Relaxed point defects in CdZn2Te2Se (Cmc21)

Each is one defect in a periodic cell, named by the atoms that it adds and removes. Nearby atoms may have rearranged, and its site needn't be the most stable one. Unless it was free, the lattice is the bulk crystal's, which may come from another functional.

Zn in place of one Te atom (Cd8Se8Te15Zn17, charge -2), relaxed in r2SCAN+rVV10:
48
Lattice="0 7.4466 -7.075 0 7.4466 7.075 12.7976 0 0" pbc="T T T"
Te 4.122 8.609 -4.671
Te 8.571 8.624 -4.659
Se 12.726 8.738 -4.56
Te 2.234 4.907 -4.48
Se 6.409 5.036 -4.437
Zn 10.719 9.883 -3.805
Zn 8.483 6.147 -3.74
Zn 4.382 6.219 -3.664
Zn 1.87 9.874 -3.556
Cd 0.002 6.3 -3.48
Cd 6.316 9.922 -3.517
Zn 2.669 10.013 -1.376
Te 10.621 9.973 -1.175
Te 10.585 2.638 -1.11
Te 8.62 6.2 -1.094
Te 2.238 2.524 -1.028
Te 4.23 6.354 -1.037
Te 3.92 13.345 -1.032
Se 6.304 2.299 -0.898
Se 6.553 9.799 -0.872
Se 12.771 13.518 -0.94
Se 0.08 6.459 -0.847
Zn 2.036 5.111 -0.27
Zn 10.681 12.451 -0.288
Zn 4.278 1.002 -0.196
Zn 8.442 1.333 -0.226
Zn 10.902 5.163 -0.236
Zn 8.574 8.681 -0.219
Cd 12.756 1.135 -0.12
Zn 4.314 8.976 -0.098
Cd 6.333 4.839 -0.016
Cd 0.402 9.543 -0.023
Zn 1.668 11.889 0.042
Cd 6.334 12.307 -0.039
Te 2.202 4.854 2.347
Te 10.587 4.923 2.399
Te 8.644 8.623 2.433
Te 10.612 12.348 2.392
Te 4.198 8.544 2.55
Se 0.034 8.769 2.606
Se 6.387 5.004 2.655
Zn 8.446 6.153 3.328
Zn 10.793 9.88 3.336
Zn 4.283 6.058 3.427
Zn 2.071 9.863 3.438
Cd 0.056 6.249 3.475
Cd 6.395 9.965 3.526
Te 8.543 6.295 5.966

Zn in place of one Te atom (Cd8Se8Te15Zn17, charge -4), relaxed in r2SCAN+rVV10:
48
Lattice="0 7.4466 -7.075 0 7.4466 7.075 12.7976 0 0" pbc="T T T"
Te 4.09 8.604 -4.681
Te 2.175 4.911 -4.61
Te 8.499 8.665 -4.557
Se 12.687 8.708 -4.524
Se 6.377 5.021 -4.448
Zn 4.303 6.172 -3.715
Zn 8.439 6.153 -3.727
Zn 10.704 9.849 -3.658
Cd 0.003 6.248 -3.457
Cd 6.136 9.968 -3.366
Zn 1.827 9.724 -3.285
Zn 3.207 10.61 -1.528
Te 10.533 2.549 -1.12
Te 4.205 6.215 -1.069
Te 8.627 6.259 -1.081
Te 8.514 13.639 -1.057
Te 2.222 2.567 -1.042
Te 10.877 9.89 -1.043
Se 12.674 13.62 -0.976
Te 4.022 13.697 -1.003
Se 6.474 2.408 -0.896
Se 12.729 6.274 -0.835
Se 6.454 9.686 -0.763
Cd 1.18 9.2 -0.569
Zn 8.648 8.818 -0.263
Zn 1.618 11.92 -0.253
Zn 10.701 12.378 -0.267
Zn 4.417 1.241 -0.208
Zn 10.786 5.01 -0.192
Zn 1.962 5.1 -0.199
Zn 3.866 8.765 -0.151
Zn 8.471 1.226 -0.129
Cd 12.771 1.186 -0.068
Cd 6.207 12.224 -0.068
Cd 6.397 4.907 0.029
Te 2.151 4.827 2.407
Te 8.657 8.595 2.438
Te 10.565 12.344 2.419
Te 10.556 4.88 2.459
Te 4.171 8.585 2.545
Se 0.038 8.816 2.472
Se 6.337 5.022 2.693
Zn 10.83 9.846 3.312
Zn 8.421 6.137 3.366
Cd 0.035 6.364 3.429
Zn 2.013 9.895 3.409
Zn 4.215 6.117 3.461
Cd 6.406 9.943 3.507

Zn in place of one Te atom (Cd8Se8Te15Zn17, charge +1, atomic moments summing to 0.5 μB), relaxed in r2SCAN+rVV10:
48
Lattice="0 7.4466 -7.075 0 7.4466 7.075 12.7976 0 0" pbc="T T T"
Te 2.239 4.867 -4.599
Te 4.125 8.644 -4.594
Te 8.577 8.616 -4.639
Se 12.749 8.747 -4.489
Se 6.399 5.052 -4.417
Zn 10.705 9.878 -3.802
Zn 4.366 6.189 -3.712
Zn 8.458 6.164 -3.722
Zn 1.935 9.9 -3.718
Cd 12.777 6.252 -3.602
Cd 6.379 9.987 -3.565
Zn 2.54 9.969 -1.312
Te 10.616 10.013 -1.154
Te 2.213 2.532 -1.087
Te 10.563 2.543 -1.106
Te 4.159 6.349 -1.089
Te 8.623 6.27 -1.097
Te 4.234 13.637 -1.095
Se 6.357 2.398 -0.866
Se 0.038 6.097 -0.946
Se 6.421 9.838 -0.905
Se 0.019 13.507 -0.939
Zn 4.316 1.253 -0.159
Zn 8.429 1.288 -0.189
Zn 2.102 5.004 -0.188
Zn 10.748 5.007 -0.203
Zn 8.486 8.731 -0.196
Zn 10.726 12.46 -0.19
Cd 12.772 1.159 -0.071
Zn 4.365 8.799 -0.068
Zn 2.089 12.702 -0.054
Cd 6.374 4.938 -0.027
Cd 6.477 12.318 0.021
Cd 12.509 8.459 0.086
Te 2.228 4.899 2.435
Te 10.585 4.908 2.422
Te 8.606 8.62 2.433
Te 10.567 12.338 2.424
Te 4.22 8.616 2.511
Se 6.409 5.044 2.627
Se 0.006 8.786 2.65
Zn 4.359 6.135 3.337
Zn 8.461 6.158 3.341
Zn 10.709 9.887 3.347
Zn 2.095 9.847 3.37
Cd 0.011 6.247 3.477
Cd 6.427 10.005 3.565
Te 8.624 6.28 5.966

Zn in place of one Te atom (Cd8Se8Te15Zn17, charge -1, atomic moments summing to 0.5 μB), relaxed in r2SCAN+rVV10:
48
Lattice="0 7.4466 -7.075 0 7.4466 7.075 12.7976 0 0" pbc="T T T"
Te 10.603 4.911 -4.652
Te 4.226 8.563 -4.697
Te 8.64 8.626 -4.656
Te 2.204 4.907 -4.527
Se 6.412 5.02 -4.449
Se 0.023 8.755 -4.441
Zn 4.374 6.15 -3.692
Zn 8.469 6.155 -3.734
Zn 2.109 9.837 -3.696
Zn 10.775 9.893 -3.743
Cd 6.397 9.952 -3.544
Cd 12.788 6.275 -3.434
Zn 2.648 10.069 -1.354
Te 10.599 2.623 -1.09
Te 8.608 6.211 -1.094
Te 4.204 6.254 -1.07
Te 10.608 9.973 -1.118
Te 3.906 13.372 -1.069
Te 2.231 2.514 -1.034
Se 6.315 2.296 -0.929
Se 6.511 9.81 -0.89
Se 12.694 13.577 -0.927
Se 0.064 6.433 -0.808
Zn 4.283 1.032 -0.238
Zn 8.45 1.33 -0.224
Zn 1.989 5.065 -0.239
Zn 10.871 5.148 -0.223
Zn 8.539 8.672 -0.18
Zn 4.369 8.777 -0.243
Zn 10.628 12.459 -0.247
Cd 12.767 1.17 -0.014
Cd 6.367 4.821 -0.017
Zn 1.599 12.015 -0.023
Cd 6.31 12.333 -0.041
Cd 0.381 9.607 0.065
Te 2.199 4.858 2.391
Te 10.577 4.907 2.415
Te 4.159 8.584 2.441
Te 8.639 8.62 2.452
Se 6.377 5.027 2.643
Se 0.017 8.773 2.62
Zn 8.444 6.151 3.334
Zn 4.29 6.112 3.386
Zn 2.046 9.876 3.429
Zn 10.776 9.892 3.352
Cd 0.015 6.249 3.484
Cd 6.377 9.945 3.491
Te 8.515 6.294 5.968

Zn in place of one Te atom (Cd8Se8Te15Zn17, charge -3, atomic moments summing to 0.5 μB), loosely relaxed in r2SCAN+rVV10:
48
Lattice="0 7.4466 -7.075 0 7.4466 7.075 12.7976 0 0" pbc="T T T"
Te 4.077 8.61 -4.683
Te 8.523 8.654 -4.589
Te 2.189 4.906 -4.539
Se 12.715 8.736 -4.497
Se 6.364 5.031 -4.427
Zn 4.316 6.209 -3.678
Zn 8.437 6.156 -3.724
Zn 10.7 9.863 -3.673
Cd 12.764 6.261 -3.474
Zn 1.851 9.868 -3.417
Cd 6.196 9.936 -3.406
Zn 3.175 10.488 -1.541
Te 10.549 2.565 -1.102
Te 8.619 6.222 -1.076
Te 10.818 9.905 -1.058
Te 8.537 13.67 -1.078
Te 2.22 2.523 -1.045
Te 4.175 6.306 -1.041
Te 3.976 13.469 -1.039
Se 6.366 2.345 -0.898
Se 12.793 6.336 -0.851
Se 12.726 13.579 -0.947
Se 6.531 9.71 -0.789
Cd 1.009 9.381 -0.559
Zn 10.704 12.393 -0.259
Zn 4.328 1.093 -0.206
Zn 8.437 1.264 -0.164
Zn 1.98 5.073 -0.247
Zn 10.839 5.057 -0.215
Zn 8.655 8.746 -0.216
Cd 12.758 1.162 -0.053
Zn 4.083 8.88 -0.08
Zn 1.67 11.948 -0.088
Cd 6.343 4.877 -0.009
Cd 6.303 12.233 -0.039
Te 2.124 4.865 2.365
Te 10.562 4.891 2.44
Te 10.556 12.344 2.416
Te 8.652 8.612 2.459
Se 0.016 8.805 2.458
Te 4.151 8.565 2.572
Se 6.347 4.998 2.667
Zn 8.419 6.14 3.348
Zn 10.83 9.861 3.336
Zn 4.228 6.061 3.403
Zn 1.977 9.866 3.415
Cd 0.009 6.368 3.456
Cd 6.393 9.948 3.51

One interstitial Zn atom (Cd16Se16Te32Zn33, charge +2), relaxed in r2SCAN+rVV10:
97
Lattice="12.7976 -7.4466 0 -12.7976 -7.4466 0 0 -7.4466 -14.1499" pbc="T T T"
Zn 0.002 -18.658 -11.657
Te -2.242 -17.404 -11.688
Te 2.244 -17.402 -11.688
Te -8.529 -13.743 -11.72
Te -4.16 -13.709 -11.702
Te 4.161 -13.71 -11.702
Te 8.532 -13.741 -11.718
Te -2.251 -9.973 -11.711
Te 2.25 -9.973 -11.711
Se 0 -13.475 -11.538
Se -6.408 -9.869 -11.497
Se 6.407 -9.869 -11.498
Se 0.003 -6.173 -11.498
Zn -2.069 -12.421 -10.756
Zn 2.07 -12.421 -10.756
Zn -10.561 -12.568 -10.686
Zn 10.573 -12.576 -10.688
Zn -4.365 -8.743 -10.74
Zn 4.365 -8.744 -10.739
Zn -4.539 -16.038 -10.64
Zn 4.538 -16.04 -10.64
Cd -6.368 -12.357 -10.557
Cd 6.37 -12.357 -10.557
Cd -0.001 -15.859 -10.521
Cd 0 -8.867 -10.499
Te -4.198 -16.061 -8.089
Te 4.196 -16.06 -8.088
Te -10.571 -12.344 -8.112
Te -2.21 -12.335 -8.142
Te 2.209 -12.335 -8.143
Te 10.571 -12.343 -8.114
Te -4.182 -8.619 -8.136
Te 4.18 -8.617 -8.135
Se 0 -16.201 -7.93
Se -6.392 -12.484 -7.929
Se 6.393 -12.484 -7.929
Se 0 -8.768 -7.893
Zn -2.06 -17.317 -7.229
Zn 2.06 -17.318 -7.228
Zn -8.431 -13.616 -7.212
Zn -4.329 -13.578 -7.215
Zn 4.329 -13.577 -7.215
Zn 8.432 -13.617 -7.214
Zn -2.071 -9.885 -7.202
Zn 2.07 -9.885 -7.203
Cd 0 -13.675 -7.039
Cd -6.371 -9.983 -7.03
Cd 6.369 -9.983 -7.03
Cd -0.001 -6.255 -7.04
Te -4.183 -13.716 -4.6
Te 4.184 -13.716 -4.6
Te -10.579 -9.999 -4.617
Te -2.222 -10 -4.588
Te 2.222 -9.999 -4.589
Te 10.579 -10 -4.618
Te -4.184 -6.277 -4.602
Te 4.186 -6.277 -4.601
Se 0 -13.574 -4.396
Se -6.4 -9.851 -4.394
Se 6.4 -9.852 -4.394
Se 0 -6.127 -4.402
Zn -2.059 -12.464 -3.711
Zn 2.06 -12.463 -3.711
Zn -8.458 -8.735 -3.716
Zn -4.346 -8.736 -3.705
Zn 4.347 -8.737 -3.706
Zn 8.458 -8.735 -3.715
Zn -2.063 -5.015 -3.715
Zn 2.064 -5.016 -3.714
Cd 0 -16.089 -3.556
Cd -6.401 -12.36 -3.534
Cd 6.403 -12.36 -3.535
Cd 0.001 -8.641 -3.545
Te -2.221 -12.344 -1.07
Te 2.22 -12.345 -1.07
Te -8.613 -8.617 -1.089
Te -4.196 -8.615 -1.072
Te 4.195 -8.615 -1.073
Te 8.612 -8.618 -1.088
Te -2.227 -4.893 -1.088
Te 2.226 -4.894 -1.087
Se 0.001 -8.764 -0.872
Se -6.39 -5.037 -0.877
Se 6.391 -5.037 -0.877
Se 0 -1.352 -0.895
Zn -2.071 -9.872 -0.239
Zn 2.071 -9.873 -0.239
Zn -8.44 -6.159 -0.212
Zn -4.338 -6.153 -0.185
Zn 4.339 -6.153 -0.185
Zn 8.441 -6.16 -0.211
Zn -2.07 -2.437 -0.202
Zn 2.07 -2.437 -0.202
Cd -0.001 -13.748 -0.089
Cd -0.001 -6.24 -0.053
Cd -6.408 -9.977 -0.017
Cd 6.407 -9.977 -0.016

Te in place of one Cd atom (Cd15Se16Te33Zn32, charge +2), relaxed in r2SCAN+rVV10:
96
Lattice="12.7976 -7.4466 0 -12.7976 -7.4466 0 0 -7.4466 -14.1499" pbc="T T T"
Cd -6.415 -17.433 -14.145
Cd 6.41 -17.433 -14.144
Cd -0.001 -13.664 -14.144
Te -2.226 -17.398 -11.675
Te 2.218 -17.397 -11.679
Te -8.608 -13.712 -11.686
Te -4.193 -13.712 -11.706
Te 4.187 -13.712 -11.708
Te 8.604 -13.712 -11.685
Te -2.227 -9.991 -11.7
Te 2.219 -9.991 -11.7
Se -0.003 -13.559 -11.499
Se -6.395 -9.845 -11.504
Se 6.385 -9.847 -11.505
Se -0.004 -6.066 -11.354
Zn -4.379 -16.162 -10.782
Zn 4.369 -16.159 -10.782
Zn -2.067 -12.464 -10.793
Zn 2.062 -12.464 -10.792
Zn -10.663 -12.39 -10.76
Zn 10.658 -12.39 -10.757
Zn -4.35 -8.735 -10.775
Zn 4.34 -8.736 -10.777
Cd -0.003 -16.052 -10.593
Cd -6.386 -12.345 -10.61
Cd 6.38 -12.347 -10.611
Cd -0.004 -8.694 -10.59
Te -4.195 -16.056 -8.167
Te 4.19 -16.054 -8.167
Te -10.58 -12.335 -8.15
Te -2.226 -12.34 -8.171
Te 2.22 -12.34 -8.17
Te -4.187 -8.615 -8.161
Te 4.182 -8.614 -8.162
Te 10.569 -12.335 -8.147
Se -0.004 -16.209 -7.952
Se -6.401 -12.478 -7.965
Se 6.392 -12.478 -7.966
Se -0.003 -8.755 -7.955
Zn -2.072 -17.308 -7.27
Zn 2.066 -17.307 -7.276
Zn -8.448 -13.601 -7.264
Zn -4.348 -13.595 -7.269
Zn 4.34 -13.595 -7.265
Zn 8.434 -13.602 -7.263
Zn -2.066 -9.883 -7.278
Zn 2.061 -9.882 -7.28
Cd -0.004 -13.69 -7.13
Cd -6.403 -9.973 -7.09
Cd 6.397 -9.972 -7.089
Cd -0.005 -6.241 -7.086
Te -10.548 -10.01 -4.653
Te -4.197 -13.713 -4.63
Te 4.194 -13.713 -4.628
Te -2.214 -9.977 -4.636
Te 2.208 -9.976 -4.638
Te 10.543 -10.01 -4.648
Te -4.185 -6.279 -4.637
Te 4.183 -6.278 -4.637
Se -0.002 -13.582 -4.457
Se -6.402 -9.847 -4.435
Se 6.394 -9.847 -4.435
Se -0.002 -6.112 -4.435
Zn -2.055 -12.454 -3.849
Zn 2.052 -12.453 -3.847
Cd -0.001 -16.119 -3.711
Zn -8.451 -8.73 -3.739
Zn -4.351 -8.734 -3.738
Zn 4.343 -8.734 -3.739
Zn 8.442 -8.731 -3.738
Zn -2.067 -5.018 -3.736
Zn 2.065 -5.017 -3.737
Cd 6.415 -12.351 -3.564
Cd -6.417 -12.35 -3.565
Cd -0.002 -8.615 -3.566
Te -2.246 -12.27 -1.137
Te 2.243 -12.269 -1.137
Te -8.612 -8.619 -1.107
Te -4.199 -8.645 -1.102
Te 4.196 -8.644 -1.103
Te 8.608 -8.621 -1.106
Te -2.241 -4.93 -1.105
Te 2.237 -4.926 -1.106
Se -0.003 -1.497 -1.015
Se -0.003 -8.723 -0.904
Se -6.424 -5.042 -0.907
Se 6.421 -5.042 -0.908
Zn -4.377 -6.175 -0.171
Zn 4.372 -6.174 -0.172
Zn -2.135 -2.495 -0.168
Zn 2.13 -2.49 -0.167
Zn -2.047 -9.758 -0.114
Zn 2.042 -9.758 -0.119
Zn -8.418 -6.2 -0.136
Zn 8.413 -6.201 -0.135
Te -0.001 -13.781 -0.005

One Zn vacancy (Cd16Se16Te32Zn31, charge -2), relaxed in r2SCAN+rVV10:
95
Lattice="12.7976 -7.4466 0 -12.7976 -7.4466 0 0 -7.4466 -14.1499" pbc="T T T"
Cd 6.379 -17.438 -14.145
Cd 0.011 -21.145 -14.026
Te 2.233 -17.66 -11.656
Te -2.204 -17.475 -11.689
Te -8.828 -13.671 -11.661
Te -4.215 -13.709 -11.7
Te 4.163 -13.732 -11.708
Te 8.586 -13.738 -11.704
Te -2.215 -9.998 -11.697
Te 2.194 -9.987 -11.689
Se -0.019 -13.616 -11.503
Se -6.431 -9.886 -11.498
Se 6.4 -9.859 -11.504
Se -12.698 -13.477 -11.442
Zn 4.239 -16.237 -10.866
Zn 4.352 -8.648 -10.864
Zn -4.324 -16.19 -10.828
Zn 10.786 -12.554 -10.842
Zn -2.067 -12.467 -10.813
Zn 2.03 -12.461 -10.827
Zn -4.378 -8.766 -10.823
Cd 0.119 -16.174 -10.686
Cd -6.549 -12.45 -10.687
Cd -0.017 -8.507 -10.677
Cd 6.376 -12.37 -10.63
Te -10.579 -12.344 -8.381
Te -4.191 -16.069 -8.181
Te 4.148 -16.074 -8.197
Te 10.59 -12.369 -8.185
Te -2.221 -12.349 -8.172
Te 2.202 -12.343 -8.184
Te -4.194 -8.637 -8.18
Te 4.173 -8.6 -8.194
Se 0.009 -16.241 -7.992
Se -6.43 -12.501 -7.995
Se 6.395 -12.493 -7.968
Se -0.008 -8.739 -7.993
Zn 2.052 -17.456 -7.289
Zn -2.058 -17.346 -7.299
Zn -4.375 -13.593 -7.288
Zn 4.327 -13.624 -7.285
Zn 8.469 -13.612 -7.282
Zn -8.566 -13.537 -7.289
Zn -2.044 -9.871 -7.281
Zn 2.046 -9.861 -7.299
Cd -0.001 -13.741 -7.112
Cd -6.438 -9.991 -7.129
Cd 6.367 -9.966 -7.111
Cd 0.116 -6.19 -7.134
Te 2.213 -10.013 -4.655
Te -4.191 -13.731 -4.644
Te 4.17 -13.738 -4.644
Te -10.587 -10.01 -4.64
Te -2.214 -10.012 -4.638
Te 10.584 -10.009 -4.648
Te -4.19 -6.288 -4.637
Te 4.172 -6.285 -4.641
Se -6.402 -9.863 -4.453
Se -0.005 -13.587 -4.448
Se 6.393 -9.868 -4.442
Se -0.002 -6.14 -4.449
Zn -2.063 -12.482 -3.711
Zn 2.051 -12.471 -3.692
Zn -8.466 -8.759 -3.711
Zn -4.34 -8.756 -3.719
Zn 8.458 -8.753 -3.73
Zn 4.33 -8.746 -3.72
Zn -2.058 -5.028 -3.725
Zn 2.054 -5.021 -3.724
Cd -6.413 -12.374 -3.555
Cd 0.002 -16.094 -3.54
Cd 6.382 -12.382 -3.548
Cd 0.009 -8.648 -3.549
Te -2.199 -12.367 -1.087
Te 2.206 -12.349 -1.086
Te -8.63 -8.621 -1.09
Te -4.184 -8.633 -1.09
Te 4.168 -8.63 -1.095
Te 8.604 -8.636 -1.097
Te -2.224 -4.904 -1.092
Te 2.205 -4.904 -1.087
Se 0.005 -8.787 -0.894
Se -6.419 -5.056 -0.895
Se 6.398 -5.047 -0.899
Se -0.008 -1.302 -0.888
Zn -2.056 -9.898 -0.16
Zn -4.363 -6.163 -0.175
Zn 4.334 -6.169 -0.183
Zn 8.462 -6.163 -0.183
Zn -2.057 -2.433 -0.174
Zn 2.043 -2.438 -0.16
Zn 2.065 -9.88 -0.06
Zn -8.467 -6.171 -0.07
Cd -6.419 -9.978 -0.007
Cd -0.006 -6.28 -0.009

One Cd vacancy (Cd15Se16Te32Zn32, charge -2), relaxed in r2SCAN+rVV10:
95
Lattice="12.7976 -7.4466 0 -12.7976 -7.4466 0 0 -7.4466 -14.1499" pbc="T T T"
Se -0.001 -21.006 -11.72
Te -2.225 -17.477 -11.709
Te 2.226 -17.477 -11.71
Te -8.637 -13.709 -11.711
Te -4.188 -13.728 -11.702
Te 4.189 -13.729 -11.699
Te 8.638 -13.709 -11.711
Te -2.193 -9.99 -11.718
Te 2.193 -9.991 -11.719
Se -0.001 -13.587 -11.513
Se -6.397 -9.861 -11.505
Se 6.397 -9.861 -11.505
Zn -4.328 -16.204 -10.797
Zn 4.328 -16.205 -10.794
Zn -10.843 -12.522 -10.819
Zn 10.842 -12.521 -10.818
Zn -2.058 -12.448 -10.816
Zn 2.058 -12.449 -10.817
Zn -4.327 -8.73 -10.831
Zn 4.327 -8.73 -10.83
Cd 0 -16.114 -10.653
Cd 0 -8.502 -10.676
Cd -6.425 -12.38 -10.634
Cd 6.427 -12.379 -10.634
Te -4.178 -16.067 -8.158
Te 4.177 -16.068 -8.157
Te -10.59 -12.343 -8.174
Te -2.21 -12.342 -8.174
Te 2.21 -12.342 -8.175
Te 10.589 -12.342 -8.173
Te -4.181 -8.619 -8.177
Te 4.181 -8.619 -8.177
Se 0 -16.207 -7.983
Se -6.397 -12.491 -7.966
Se 6.396 -12.491 -7.966
Se 0 -8.768 -7.991
Zn -8.468 -13.596 -7.252
Zn 8.467 -13.596 -7.253
Zn -2.049 -17.328 -7.239
Zn 2.047 -17.329 -7.239
Zn -4.33 -13.595 -7.238
Zn 4.328 -13.595 -7.238
Zn -2.054 -9.876 -7.245
Zn 2.053 -9.876 -7.246
Cd -0.001 -13.705 -7.058
Cd -6.395 -9.977 -7.083
Cd 6.394 -9.977 -7.082
Cd -0.001 -6.268 -7.077
Te -4.153 -13.73 -4.61
Te 4.156 -13.73 -4.61
Te -10.613 -9.996 -4.612
Te -2.214 -10.031 -4.616
Te 2.215 -10.032 -4.616
Te 10.614 -9.995 -4.611
Te -4.185 -6.286 -4.621
Te 4.185 -6.287 -4.621
Se 0 -13.591 -4.43
Se -6.401 -9.868 -4.424
Se 6.4 -9.868 -4.424
Se 0 -6.151 -4.415
Zn -8.468 -8.758 -3.697
Zn -4.331 -8.762 -3.704
Zn 4.331 -8.762 -3.703
Zn 8.468 -8.758 -3.697
Zn -2.057 -5.022 -3.703
Zn 2.058 -5.023 -3.703
Zn -2.04 -12.475 -3.582
Zn 2.043 -12.477 -3.582
Cd -6.379 -12.384 -3.531
Cd 6.38 -12.384 -3.53
Cd 0.001 -8.667 -3.515
Cd 0.001 -16.069 -3.399
Te -4.161 -8.652 -1.077
Te 4.163 -8.651 -1.076
Te -8.63 -8.628 -1.074
Te 8.631 -8.627 -1.074
Te -2.216 -4.884 -1.073
Te 2.218 -4.886 -1.073
Te -1.986 -12.5 -0.994
Te 1.987 -12.499 -0.994
Se 0.001 -8.807 -0.868
Se -6.427 -5.063 -0.874
Se 6.428 -5.062 -0.875
Se 0.001 -1.11 -0.792
Zn -2.055 -10.031 -0.225
Zn 2.058 -10.031 -0.224
Zn -4.347 -6.173 -0.193
Zn 4.351 -6.172 -0.189
Zn -8.58 -6.105 -0.226
Zn 8.58 -6.103 -0.227
Zn -1.948 -2.379 -0.224
Zn 1.948 -2.381 -0.225
Cd -6.413 -9.981 -0.026
Cd 6.413 -9.983 -0.026
Cd 0 -6.289 -0.029
